Relaxed crystal structures

LaNiAcO4 (I4mm), relaxed in r2SCAN+U:
{"group": "I4mm", "cell": {"a": 3.913, "c": 12.867}, "sites": [["Ni", "2a", 0, 0, 0], ["La", "2a", 0, 0, 0.3733], ["Ac", "2a", 0, 0, 0.6453], ["O", "4b", 0, 0.5, 1.0045], ["O", "2a", 0, 0, 0.1885], ["O", "2a", 0, 0, 0.835]]}

CuNi2O3 (Immm), relaxed in r2SCAN+U:
{"group": "Immm", "cell": {"a": 2.947, "b": 8.872, "c": 4.219}, "sites": [["Cu", "2a", 0, 0, 0], ["Ni", "4g", 0, 0.3341, 0], ["O", "2c", 0.5, 0.5, 0], ["O", "4h", 0, 0.3309, 0.5]]}
